Relaxed crystal structures

Ni2VTe3 (P63/mmc), relaxed in r2SCAN:
{"group": "P6_3/mmc", "cell": {"a": 4.022, "c": 17.362}, "sites": [["V", "2a", 0, 0, 0], ["Ni", "4e", 0, 0, 0.1709], ["Te", "4f", "1/3", "2/3", 0.0897], ["Te", "2d", "1/3", "2/3", 0.75]]}
